Relaxed surfaces of La2PbBi (Cmcm)

Miller indices refer to the conventional cell with roughly a = 4.8 Å, b = 25.6 Å, c = 4.6 Å. A slab's termination, or an adsorbate's site, needn't be the most stable one. Unless it was free, the lattice is the bulk crystal's, which may come from another functional.

A (010) slab (2 Bi, 4 La and 2 Pb atoms), relaxed in RPBE with the first 4 atoms held:
8
Lattice="4.6845 0 0 0 4.8358 0 0 0 25.4331" pbc="T T F"
La 1.171 0 6.666
Pb 3.513 2.418 6.906
Pb 1.171 2.418 9.392
La 3.513 0 9.804
Bi 3.513 0 13.046
La 1.171 2.418 13.064
La 3.513 0 16.289
Bi 1.171 2.418 16.449

A (010) slab (2 Bi, 4 La and 2 Pb atoms), relaxed in RPBE with the first 4 atoms held:
8
Lattice="4.6845 0 0 0 4.8358 0 0 0 25.4331" pbc="T T F"
Bi 1.171 2.418 6.541
La 3.513 0 6.657
Bi 3.513 0 9.877
La 1.171 2.418 9.959
La 3.513 0 13.139
Pb 1.171 2.418 13.544
Pb 3.513 2.418 16.034
La 1.171 0 16.273

A (010) slab with N added as an adsorbate (4 Bi, 8 La, 1 N and 4 Pb atoms), relaxed in RPBE with the first 8 atoms held:
17
Lattice="4.6845 4.8358 0 -4.6845 4.8358 0 0 0 25.4331" pbc="T T F"
Bi 1.171 2.418 6.541
Bi 1.171 7.254 6.541
La -1.171 4.836 6.657
La 3.513 4.836 6.657
Bi -1.171 4.836 9.877
Bi 3.513 4.836 9.877
La 1.171 2.418 9.959
La 1.171 7.254 9.959
La 3.514 4.803 13.168
La -1.169 4.932 13.219
Pb 1.095 2.457 13.599
Pb 1.251 7.293 13.602
N -1.169 5.11 15.587
Pb -1.16 1.947 16.088
Pb -1.169 7.54 16.088
La -3.186 4.72 16.409
La 0.853 4.73 16.404

A (010) slab with N added as an adsorbate (4 Bi, 8 La, 1 N and 4 Pb atoms), relaxed in RPBE with the first 8 atoms held:
17
Lattice="4.6845 4.8358 0 -4.6845 4.8358 0 0 0 25.4331" pbc="T T F"
Bi 1.171 2.418 6.541
Bi 1.171 7.254 6.541
La -1.171 4.836 6.657
La 3.513 4.836 6.657
Bi -1.171 4.836 9.877
Bi 3.513 4.836 9.877
La 1.171 2.418 9.959
La 1.171 7.254 9.959
La -1.132 4.821 13.188
La 3.555 4.837 13.188
Pb 1.183 7.25 13.292
Pb 1.203 2.416 13.608
Pb -0.709 7.243 15.765
Pb -1.469 2.408 15.903
La 1.229 4.342 16.611
La -3.456 5.299 16.591
N 0.721 2.4 17.374

A (010) slab (4 Bi, 8 La and 4 Pb atoms), relaxed in RPBE with the first 8 atoms held:
16
Lattice="4.6845 4.8358 0 -4.6845 4.8358 0 0 0 25.4331" pbc="T T F"
Bi 1.171 2.418 6.541
Bi 1.171 7.254 6.541
La -1.171 4.836 6.657
La 3.513 4.836 6.657
Bi -1.171 4.836 9.877
Bi 3.513 4.836 9.877
La 1.171 2.418 9.959
La 1.171 7.254 9.959
La -1.17 4.822 13.147
La 3.515 4.824 13.147
Pb 1.174 2.403 13.545
Pb 1.171 7.239 13.546
Pb -1.168 2.405 16.047
Pb -1.17 7.233 16.032
La -3.511 4.818 16.267
La 1.172 4.82 16.267
